Relaxed crystal structures

CaNb3O6 (P6322), relaxed in r2SCAN:
{"group": "P6_322", "cell": {"a": 5.085, "c": 11.994}, "sites": [["Ca", "2c", "1/3", "2/3", 0.25], ["Nb", "2a", 0, 0, 0], ["Nb", "4f", "1/3", "2/3", 0.9926], ["O", "12i", 0.3291, -0.0145, 0.1039]]}

CsCa3Nb4O13 (Pmc21), relaxed in r2SCAN:
{"group": "Pmc2_1", "cell": {"a": 19.332, "b": 5.491, "c": 5.521}, "sites": [["Cs", "2b", 0.5, 0.2418, 0.0206], ["Ca", "2a", 0, 0.2425, 0.048], ["Ca", "4c", 0.2246, 0.2414, 1.0264], ["Nb", "4c", 0.1045, 0.2504, 0.5047], ["Nb", "4c", 0.3252, 0.2538, 0.5202], ["O", "2a", 0, 0.338, 0.4738], ["O", "4c", 0.1165, 0.4444, 0.1943], ["O", "4c", 0.0798, 0.0429, 0.7902], ["O", "4c", 0.1989, 0.1773, 0.5129], ["O", "4c", 0.2917, 0.5034, 0.273], ["O", "4c", 0.3093, -0.0032, 0.7663], ["O", "4c", 0.4159, 0.2846, 0.5205]]}

RbCa5Nb6O19 (Pmc21), relaxed in r2SCAN:
{"group": "Pmc2_1", "cell": {"a": 26.963, "b": 5.495, "c": 5.556}, "sites": [["Rb", "2b", 0.5, 0.2505, 0.0197], ["Ca", "2a", 0, 0.2581, 0.9524], ["Ca", "4c", 0.1485, 0.243, 0.0456], ["Ca", "4c", 0.3075, 0.2414, 0.0259], ["Nb", "4c", 0.0733, 0.2492, 0.5], ["Nb", "4c", 0.2216, 0.2507, 0.5001], ["Nb", "4c", 0.3791, 0.2537, 0.5193], ["O", "2a", 0, 0.1715, 0.521], ["O", "4c", 0.0603, 0.4495, 0.2019], ["O", "4c", 0.0852, 0.0516, 0.7994], ["O", "4c", 0.1463, 0.3372, 0.4722], ["O", "4c", 0.2298, 0.4445, 0.1917], ["O", "4c", 0.2031, 0.0413, 0.7845], ["O", "4c", 0.2893, 0.1751, 0.5113], ["O", "4c", 0.3554, 0.5037, 0.2722], ["O", "4c", 0.3685, 0.9963, 0.765], ["O", "4c", 0.4441, 0.2874, 0.5195]]}

RbCa3Nb4O13 (Pmc21), no spin, relaxed in r2SCAN:
{"group": "Pmc2_1", "cell": {"a": 19.148, "b": 5.479, "c": 5.507}, "sites": [["Rb", "2b", 0.5, 0.25, 0.0206], ["Ca", "2a", 0, 0.2426, 0.0479], ["Ca", "4c", 0.2272, 0.2413, 1.026], ["Nb", "4c", 0.1057, 0.2503, 0.5043], ["Nb", "4c", 0.3294, 0.2541, 0.5202], ["O", "2a", 0, 0.3377, 0.474], ["O", "4c", 0.1177, 0.443, 0.1928], ["O", "4c", 0.0807, 0.0436, 0.7908], ["O", "4c", 0.2011, 0.1774, 0.5135], ["O", "4c", 0.2952, 0.5033, 0.2729], ["O", "4c", 0.313, -0.0033, 0.7664], ["O", "4c", 0.4209, 0.2861, 0.5207]]}

RbCa5Ta2Nb4O19 (Pmc21), relaxed in r2SCAN:
{"group": "Pmc2_1", "cell": {"a": 26.926, "b": 5.496, "c": 5.548}, "sites": [["Rb", "2b", 0.5, 0.253, 0.0123], ["Ca", "2a", 0, 0.2567, 0.952], ["Ca", "4c", 0.1482, 0.2423, 0.0465], ["Ca", "4c", 0.3051, 0.2417, 0.0114], ["Nb", "4c", 0.0736, 0.2495, 0.5], ["Nb", "4c", 0.2218, 0.2519, 0.5], ["Ta", "4c", 0.3778, 0.2535, 0.5109], ["O", "2a", 0, 0.1673, 0.5243], ["O", "4c", 0.0608, 0.4471, 0.2001], ["O", "4c", 0.0861, 0.0533, 0.8004], ["O", "4c", 0.1475, 0.3358, 0.4734], ["O", "4c", 0.231, 0.4427, 0.1909], ["O", "4c", 0.2048, 0.0446, 0.7887], ["O", "4c", 0.2906, 0.1775, 0.5131], ["O", "4c", 0.355, 0.5014, 0.2621], ["O", "4c", 0.3687, 0.9969, 0.7578], ["O", "4c", 0.4432, 0.29, 0.512]]}

NaCa5Nb6O19 (P21), relaxed in r2SCAN:
{"group": "P2_1", "cell": {"a": 26.557, "b": 5.561, "c": 5.497, "beta": 95.96}, "sites": [["Na", "2a", 0.4935, 0.2677, 0.2468], ["Ca", "2a", 0.0001, 0.9525, 0.2584], ["Ca", "2a", 0.1517, 0.0455, 0.3187], ["Ca", "2a", 0.1514, 0.5455, 0.8329], ["Ca", "2a", 0.3138, 0.0289, 0.3975], ["Ca", "2a", 0.3138, 0.5163, 0.9153], ["Nb", "2a", 0.0748, 0.5002, 0.2867], ["Nb", "2a", 0.0748, 0.0001, 0.7883], ["Nb", "2a", 0.2261, 0.4992, 0.3637], ["Nb", "2a", 0.2262, 0.0005, 0.8621], ["Nb", "2a", 0.3865, 0.52, 0.4467], ["Nb", "2a", 0.3865, 0.0158, 0.9392], ["O", "2a", 0, 0.5211, 0.1712], ["O", "2a", 0.0616, 0.2024, 0.4808], ["O", "2a", 0.0614, 0.7024, 0.5808], ["O", "2a", 0.087, 0.7992, 0.0948], ["O", "2a", 0.087, 0.2991, 0.9924], ["O", "2a", 0.1493, 0.474, 0.4121], ["O", "2a", 0.1493, 0.9708, 0.7379], ["O", "2a", 0.2335, 0.1911, 0.5608], ["O", "2a", 0.2354, 0.6925, 0.6728], ["O", "2a", 0.2081, 0.7848, 0.1455], ["O", "2a", 0.2065, 0.2844, 0.0622], ["O", "2a", 0.2953, 0.4981, 0.3232], ["O", "2a", 0.2952, 0.0266, 0.9706], ["O", "2a", 0.3631, 0.2699, 0.6838], ["O", "2a", 0.3618, 0.7698, 0.6781], ["O", "2a", 0.3731, 0.765, 0.1839], ["O", "2a", 0.378, 0.2649, 0.1913], ["O", "2a", 0.4529, 0.5238, 0.5093], ["O", "2a", 0.4529, 0.0122, 0.9429]]}

CsCa3Nb8O16 (P2/c), relaxed in r2SCAN:
{"group": "P2/c", "cell": {"a": 25.156, "b": 5.872, "c": 5.109, "beta": 91.46}, "sites": [["Cs", "2f", 0.5, 0.2431, 0.25], ["Ca", "2e", 0, 0.1837, 0.25], ["Ca", "4g", 0.2353, 0.183, 0.2794], ["Nb", "4g", 0.1174, 0.1273, 0.9158], ["Nb", "4g", 0.1174, 0.6244, 0.9202], ["Nb", "4g", 0.3522, 0.1277, 0.6419], ["Nb", "4g", 0.3522, 0.6238, 0.6372], ["O", "4g", 0.0643, 0.1178, 0.5768], ["O", "4g", 0.067, 0.6227, 0.5793], ["O", "4g", 0.1703, 0.1179, 0.5899], ["O", "4g", 0.1678, 0.6231, 0.5921], ["O", "4g", 0.2989, 0.1176, 0.9666], ["O", "4g", 0.3019, 0.6229, 0.9662], ["O", "4g", 0.4003, 0.1222, 0.9784], ["O", "4g", 0.4009, 0.6238, 0.9794]]}

RbCa6Nb16O32 (P2), relaxed in r2SCAN:
{"group": "P2", "cell": {"a": 24.91, "b": 5.873, "c": 5.108, "beta": 89.7}, "sites": [["Rb", "1c", 0.5, 0.6306, 0], ["Ca", "1a", 0, 0.1837, 0], ["Ca", "1b", 0, 0.8162, 0.5], ["Ca", "2e", 0.2377, 0.1826, -0.0062], ["Ca", "2e", 0.2377, 0.8176, 0.4935], ["Nb", "2e", 0.1185, 0.1273, 0.648], ["Nb", "2e", 0.1185, 0.8726, 0.148], ["Nb", "2e", 0.1186, 0.6243, 0.6525], ["Nb", "2e", 0.1186, 0.3756, 0.1525], ["Nb", "2e", 0.3562, 0.1288, 0.3393], ["Nb", "2e", 0.3555, 0.8715, 0.8402], ["Nb", "2e", 0.3559, 0.6217, 0.3323], ["Nb", "2e", 0.3558, 0.3764, 0.8306], ["O", "2e", 0.0649, 0.1177, 0.3171], ["O", "2e", 0.065, 0.8822, 0.8171], ["O", "2e", 0.0676, 0.6227, 0.3192], ["O", "2e", 0.0676, 0.3773, 0.8192], ["O", "2e", 0.1718, 0.1179, 0.3141], ["O", "2e", 0.1718, 0.8821, 0.8141], ["O", "2e", 0.1693, 0.6232, 0.3168], ["O", "2e", 0.1693, 0.3768, 0.8169], ["O", "2e", 0.3016, 0.117, 0.6708], ["O", "2e", 0.3018, 0.8824, 0.172], ["O", "2e", 0.3049, 0.6233, 0.6694], ["O", "2e", 0.3051, 0.3758, 0.1691], ["O", "2e", 0.4023, 0.121, 0.6699], ["O", "2e", 0.403, 0.8753, 0.168], ["O", "2e", 0.4037, 0.6274, 0.6679], ["O", "2e", 0.4038, 0.3741, 0.1648]]}

RbTlCa6Nb16O32 (P2), relaxed in r2SCAN:
{"group": "P2", "cell": {"a": 24.771, "b": 5.868, "c": 5.106, "beta": 91.33}, "sites": [["Rb", "1c", 0.5, 0.1881, 0], ["Tl", "1d", 0.5, 0.7111, 0.5], ["Ca", "1a", 0, 0.1837, 0], ["Ca", "1b", 0, 0.8161, 0.5], ["Ca", "2e", 0.239, 0.1831, 0.027], ["Ca", "2e", 0.239, 0.817, 0.5268], ["Nb", "2e", 0.1192, 0.1272, 0.6645], ["Nb", "2e", 0.1192, 0.8726, 0.1645], ["Nb", "2e", 0.1193, 0.6243, 0.6689], ["Nb", "2e", 0.1193, 0.3755, 0.1689], ["Nb", "2e", 0.3577, 0.1279, 0.388], ["Nb", "2e", 0.3577, 0.8727, 0.888], ["Nb", "2e", 0.3578, 0.6239, 0.3828], ["Nb", "2e", 0.3578, 0.3764, 0.8833], ["O", "2e", 0.0653, 0.1176, 0.3262], ["O", "2e", 0.0653, 0.8821, 0.8262], ["O", "2e", 0.068, 0.6225, 0.3286], ["O", "2e", 0.068, 0.3773, 0.8286], ["O", "2e", 0.173, 0.1177, 0.3381], ["O", "2e", 0.173, 0.882, 0.8381], ["O", "2e", 0.1704, 0.6229, 0.3403], ["O", "2e", 0.1704, 0.3768, 0.8403], ["O", "2e", 0.3034, 0.1178, 0.7132], ["O", "2e", 0.3037, 0.8824, 0.2133], ["O", "2e", 0.3067, 0.623, 0.7128], ["O", "2e", 0.3067, 0.3774, 0.2125], ["O", "2e", 0.406, 0.1225, 0.7234], ["O", "2e", 0.407, 0.8782, 0.225], ["O", "2e", 0.4072, 0.6248, 0.7248], ["O", "2e", 0.4073, 0.3757, 0.224]]}

RbTlCa6Nb16O32 (P1), relaxed in r2SCAN:
{"group": "P1", "cell": {"a": 24.774, "b": 5.87, "c": 5.105, "alpha": 89.99, "beta": 91.62, "gamma": 93.38}, "sites": [["Rb", "1a", 0.4986, 0.2469, 0.0471], ["Tl", "1a", 0.5012, 0.7497, 0.4732], ["Ca", "1a", 0, 0.1838, 0], ["Ca", "1a", 0, 0.8161, 0.5], ["Ca", "1a", 0.2395, 0.2426, 0.0327], ["Ca", "1a", 0.7606, 0.1234, 0.9671], ["Ca", "1a", 0.2395, 0.8761, 0.533], ["Ca", "1a", 0.7605, 0.7574, 0.4675], ["Nb", "1a", 0.1195, 0.1569, 0.6674], ["Nb", "1a", 0.8806, 0.0976, 0.3326], ["Nb", "1a", 0.1195, 0.9023, 0.1674], ["Nb", "1a", 0.8806, 0.8429, 0.8326], ["Nb", "1a", 0.1195, 0.654, 0.6718], ["Nb", "1a", 0.8805, 0.5946, 0.3282], ["Nb", "1a", 0.1195, 0.4052, 0.1718], ["Nb", "1a", 0.8805, 0.3459, 0.8282], ["Nb", "1a", 0.3583, 0.2158, 0.3972], ["Nb", "1a", 0.6418, 0.0397, 0.6033], ["Nb", "1a", 0.3582, 0.9611, 0.8963], ["Nb", "1a", 0.6415, 0.7844, 0.1028], ["Nb", "1a", 0.3583, 0.7124, 0.3916], ["Nb", "1a", 0.6414, 0.5347, 0.6079], ["Nb", "1a", 0.3587, 0.4651, 0.8918], ["Nb", "1a", 0.6418, 0.288, 0.1077], ["O", "1a", 0.0655, 0.134, 0.3278], ["O", "1a", 0.9345, 0.1015, 0.6722], ["O", "1a", 0.0655, 0.8984, 0.8278], ["O", "1a", 0.9345, 0.8659, 0.1722], ["O", "1a", 0.0682, 0.6395, 0.3302], ["O", "1a", 0.9318, 0.6056, 0.6698], ["O", "1a", 0.0682, 0.3942, 0.8302], ["O", "1a", 0.9318, 0.3604, 0.1698], ["O", "1a", 0.1733, 0.1609, 0.3423], ["O", "1a", 0.8267, 0.0747, 0.6577], ["O", "1a", 0.1733, 0.9251, 0.8423], ["O", "1a", 0.8267, 0.839, 0.1577], ["O", "1a", 0.1707, 0.6654, 0.3445], ["O", "1a", 0.8293, 0.5806, 0.6555], ["O", "1a", 0.1707, 0.4193, 0.8445], ["O", "1a", 0.8293, 0.3344, 0.1555], ["O", "1a", 0.304, 0.1932, 0.7207], ["O", "1a", 0.696, 0.0426, 0.2792], ["O", "1a", 0.3041, 0.9572, 0.2205], ["O", "1a", 0.6958, 0.8069, 0.7791], ["O", "1a", 0.3072, 0.6984, 0.7204], ["O", "1a", 0.6926, 0.5479, 0.28], ["O", "1a", 0.3074, 0.4527, 0.2196], ["O", "1a", 0.693, 0.3019, 0.7792], ["O", "1a", 0.4068, 0.2236, 0.7336], ["O", "1a", 0.5926, 0.0231, 0.2648], ["O", "1a", 0.4074, 0.9771, 0.2354], ["O", "1a", 0.5926, 0.7765, 0.7647], ["O", "1a", 0.408, 0.7269, 0.7337], ["O", "1a", 0.5917, 0.5247, 0.266], ["O", "1a", 0.4083, 0.4755, 0.2343], ["O", "1a", 0.5925, 0.2734, 0.7658]]}

LiCa6Nb16O32 (P2), relaxed in r2SCAN:
{"group": "P2", "cell": {"a": 22.972, "b": 5.87, "c": 5.106, "beta": 89.7}, "sites": [["Li", "1c", 0.5, 0.6229, 0], ["Ca", "1a", 0, 0.1839, 0], ["Ca", "1b", 0, 0.8161, 0.5], ["Ca", "2e", 0.2577, 0.1838, 0.9947], ["Ca", "2e", 0.2578, 0.8166, 0.4941], ["Nb", "2e", 0.1286, 0.1273, 0.648], ["Nb", "2e", 0.1286, 0.8727, 0.148], ["Nb", "2e", 0.1286, 0.6244, 0.6523], ["Nb", "2e", 0.1286, 0.3756, 0.1524], ["Nb", "2e", 0.3868, 0.1256, 0.3317], ["Nb", "2e", 0.3853, 0.8756, 0.8387], ["Nb", "2e", 0.3863, 0.6197, 0.3422], ["Nb", "2e", 0.3859, 0.3693, 0.8302], ["O", "2e", 0.0705, 0.1178, 0.3171], ["O", "2e", 0.0705, 0.8822, 0.8171], ["O", "2e", 0.0734, 0.6227, 0.3191], ["O", "2e", 0.0734, 0.3774, 0.8191], ["O", "2e", 0.1865, 0.1179, 0.3141], ["O", "2e", 0.1865, 0.8822, 0.8141], ["O", "2e", 0.1837, 0.6231, 0.3167], ["O", "2e", 0.1837, 0.3769, 0.8168], ["O", "2e", 0.3268, 0.1154, 0.6677], ["O", "2e", 0.3276, 0.8798, 0.172], ["O", "2e", 0.3305, 0.6202, 0.6729], ["O", "2e", 0.3312, 0.3767, 0.1695], ["O", "2e", 0.4356, 0.1185, 0.6677], ["O", "2e", 0.4377, 0.865, 0.1636], ["O", "2e", 0.4381, 0.6241, 0.6784], ["O", "2e", 0.4386, 0.3824, 0.1609]]}

RbTlCa6Nb16O32 (P1), relaxed in PBEsol:
{"group": "P1", "cell": {"a": 5.057, "b": 5.844, "c": 24.626, "alpha": 90.15, "beta": 90.16, "gamma": 90}, "sites": [["Rb", "1a", -0.0001, 0.0001, 0], ["Tl", "1a", 0.5759, 0.4954, 0.9988], ["Ca", "1a", 0.1016, 0.7487, 0.2613], ["Ca", "1a", 0.1072, 0.2489, 0.7414], ["Ca", "1a", 0.4842, 0.2467, 0.2562], ["Ca", "1a", 0.4899, 0.7464, 0.7363], ["Ca", "1a", 0.604, 0.9959, 0.4964], ["Ca", "1a", 0.9875, 0.4994, 0.5012], ["Nb", "1a", 0.131, 0.2464, 0.1405], ["Nb", "1a", 0.1364, 0.7462, 0.1383], ["Nb", "1a", 0.1384, 0.7485, 0.619], ["Nb", "1a", 0.1417, 0.2468, 0.6173], ["Nb", "1a", 0.4498, 0.2485, 0.3803], ["Nb", "1a", 0.453, 0.7469, 0.3785], ["Nb", "1a", 0.4551, 0.7492, 0.8593], ["Nb", "1a", 0.4607, 0.2482, 0.8571], ["Nb", "1a", 0.6356, 0.9948, 0.1397], ["Nb", "1a", 0.6365, 0.498, 0.1402], ["Nb", "1a", 0.6384, 0.4971, 0.6179], ["Nb", "1a", 0.6417, 0.9988, 0.6197], ["Nb", "1a", 0.9498, 0.4965, 0.3778], ["Nb", "1a", 0.9531, 0.9982, 0.3797], ["Nb", "1a", 0.9555, 0.5002, 0.858], ["Nb", "1a", 0.9553, 0.9969, 0.8572], ["O", "1a", 0.2795, 0.5005, 0.4301], ["O", "1a", 0.2863, 1.0002, 0.3258], ["O", "1a", 0.2871, 0.4944, 0.3251], ["O", "1a", 0.2872, 0.9958, 0.4311], ["O", "1a", 0.2898, 0.0026, 0.9064], ["O", "1a", 0.2899, 0.4959, 0.9072], ["O", "1a", 0.2916, 0.5019, 0.8042], ["O", "1a", 0.2924, 0.9944, 0.8038], ["O", "1a", 0.2992, 0.5006, 0.1936], ["O", "1a", 0.2998, 0.9931, 0.1936], ["O", "1a", 0.3018, 0.4925, 0.0905], ["O", "1a", 0.3043, 0.4995, 0.5665], ["O", "1a", 0.3044, 0.0009, 0.6725], ["O", "1a", 0.3051, 0.4951, 0.6718], ["O", "1a", 0.303, 0.9991, 0.0909], ["O", "1a", 0.312, 0.9948, 0.5675], ["O", "1a", 0.778, 0.2445, 0.3282], ["O", "1a", 0.7825, 0.7471, 0.8069], ["O", "1a", 0.7861, 0.7493, 0.3272], ["O", "1a", 0.7885, 0.2509, 0.4333], ["O", "1a", 0.7879, 0.7447, 0.4326], ["O", "1a", 0.7915, 0.2484, 0.9072], ["O", "1a", 0.7919, 0.7498, 0.9082], ["O", "1a", 0.7914, 0.249, 0.8057], ["O", "1a", 0.7996, 0.2467, 0.0903], ["O", "1a", 0.8002, 0.2464, 0.1919], ["O", "1a", 0.7991, 0.7453, 0.0893], ["O", "1a", 0.8029, 0.2444, 0.5643], ["O", "1a", 0.8036, 0.7506, 0.5649], ["O", "1a", 0.8054, 0.746, 0.6703], ["O", "1a", 0.809, 0.7475, 0.1907], ["O", "1a", 0.8135, 0.2509, 0.6693]]}

NaCa5Nb6O19 (Cmc21), relaxed in r2SCAN:
{"group": "Cmc2_1", "cell": {"a": 3.986, "b": 70.871, "c": 5.515}, "sites": [["Ca", "4a", 0.5, 0.0201, 0.509], ["Ca", "4a", 0.5, 0.0604, 0.02], ["Ca", "4a", 0.5, 0.1019, 0.4751], ["Na", "4a", 0.5, 0.1399, 0.0209], ["Ca", "4a", 0.5, 0.18, 0.4721], ["Ca", "4a", 0.5, 0.2366, 0.0816], ["Nb", "4a", 0, 0.0195, 0.011], ["Nb", "4a", 0, 0.0587, 0.5117], ["Nb", "4a", 0, 0.0983, 0.0041], ["Nb", "4a", 0, 0.1382, 0.5166], ["Nb", "4a", 0, 0.1774, 0.0028], ["Nb", "4a", 0, 0.2172, 0.5356], ["O", "4a", 0.5, 0.0194, 1.0114], ["O", "4a", 0.5, 0.058, 0.5096], ["O", "4a", 0.5, 0.0967, 1.0106], ["O", "4a", 0.5, 0.1366, 0.5064], ["O", "4a", 0.5, 0.1753, 0.998], ["O", "4a", 0.5, 0.2137, 0.4978], ["O", "4a", 0, 0.005, 0.3247], ["O", "4a", 0, 0.044, 0.1987], ["O", "4a", 0, 0.034, 0.6946], ["O", "4a", 0, 0.0826, 0.3185], ["O", "4a", 0, 0.0728, 0.8286], ["O", "4a", 0, 0.1203, 0.2185], ["O", "4a", 0, 0.112, 0.6943], ["O", "4a", 0, 0.1606, 0.3133], ["O", "4a", 0, 0.1515, 0.8172], ["O", "4a", 0, 0.1977, 0.216], ["O", "4a", 0, 0.1903, 0.6875], ["O", "4a", 0, 0.2377, 0.3177], ["O", "4a", 0, 0.2314, 0.812]]}

NaCa5Nb6O19 (C2), relaxed in r2SCAN:
{"group": "C2", "cell": {"a": 53.047, "b": 5.557, "c": 5.494, "beta": 90}, "sites": [["Na", "2a", 0, 0, 0], ["Na", "2b", 0, 0.5001, 0.5], ["Ca", "4c", 0.0934, 0.2442, 0.7411], ["Ca", "4c", 0.0934, 0.7455, 0.2586], ["Ca", "4c", 0.1745, 0.2241, 0.7434], ["Ca", "4c", 0.1745, 0.7242, 0.2566], ["Ca", "4c", 0.25, 0.3165, 0.7573], ["Nb", "4c", 0.0572, 0.2506, 0.2481], ["Nb", "4c", 0.0571, 0.7495, 0.7516], ["Nb", "4c", 0.1373, 0.2699, 0.2491], ["Nb", "4c", 0.1373, 0.7697, 0.751], ["Nb", "4c", 0.2127, 0.2692, 0.2507], ["Nb", "4c", 0.2127, 0.7693, 0.7493], ["O", "4c", 0.024, 0.2551, 0.229], ["O", "4c", 0.024, 0.7451, 0.7708], ["O", "4c", 0.0633, 0.0028, 0.5021], ["O", "4c", 0.0631, 0.5029, 0.4976], ["O", "4c", 0.0691, 0.4981, 0.9973], ["O", "4c", 0.0685, 0.998, 0.0024], ["O", "4c", 0.1028, 0.2569, 0.322], ["O", "4c", 0.1028, 0.7566, 0.678], ["O", "4c", 0.1332, 0.0789, 0.9434], ["O", "4c", 0.1333, 0.579, 0.0568], ["O", "4c", 0.1466, 0.4846, 0.5417], ["O", "4c", 0.1466, 0.9847, 0.4584], ["O", "4c", 0.1755, 0.2969, 0.1636], ["O", "4c", 0.1755, 0.7971, 0.8364], ["O", "4c", 0.2068, 0.4691, 0.5523], ["O", "4c", 0.2068, 0.9691, 0.4477], ["O", "4c", 0.2192, 0.0682, 0.9487], ["O", "4c", 0.2192, 0.5682, 0.0513], ["O", "4c", 0.25, 0.2484, 0.327]]}

NaCa5Nb6O19 (P21), relaxed in r2SCAN:
{"group": "P2_1", "cell": {"a": 5.526, "b": 5.571, "c": 25.883, "beta": 95.96}, "sites": [["Na", "2a", 0.2487, -0.0009, 0.0004], ["Ca", "2a", 0.0989, 0.0119, 0.6863], ["Ca", "2a", 0.1836, 0.0648, 0.8502], ["Ca", "2a", 0.256, 0.78, 0.5129], ["Ca", "2a", 0.3325, 0.0676, 0.1513], ["Ca", "2a", 0.4113, 0.033, 0.312], ["Nb", "2a", 0.052, 0.5228, 0.6138], ["Nb", "2a", 0.1342, 0.5262, 0.7707], ["Nb", "2a", 0.211, 0.5225, 0.9252], ["Nb", "2a", 0.2833, 0.5235, 0.0748], ["Nb", "2a", 0.3617, 0.5238, 0.2295], ["Nb", "2a", 0.4391, 0.5321, 0.3863], ["O", "2a", 0.0143, 0.2262, 0.9328], ["O", "2a", 0.017, 0.0114, 0.4579], ["O", "2a", 0.0701, 0.7243, 0.2432], ["O", "2a", 0.0792, 0.2269, 0.0684], ["O", "2a", 0.0963, 0.4952, 0.8462], ["O", "2a", 0.1702, 0.2199, 0.238], ["O", "2a", 0.172, 0.5705, 0.6968], ["O", "2a", 0.1804, 0.7763, 0.3635], ["O", "2a", 0.1877, 0.2754, 0.3674], ["O", "2a", 0.2452, 0.5078, 0.1539], ["O", "2a", 0.301, 0.7804, 0.6069], ["O", "2a", 0.3123, 0.2793, 0.6241], ["O", "2a", 0.3139, 0.5387, 0], ["O", "2a", 0.3505, 0.8156, 0.7878], ["O", "2a", 0.4172, 0.8092, 0.9098], ["O", "2a", 0.4395, 0.3178, 0.782], ["O", "2a", 0.44, 0.5466, 0.458], ["O", "2a", 0.4752, 0.4981, 0.3031], ["O", "2a", 0.4963, 0.3099, 0.9097]]}
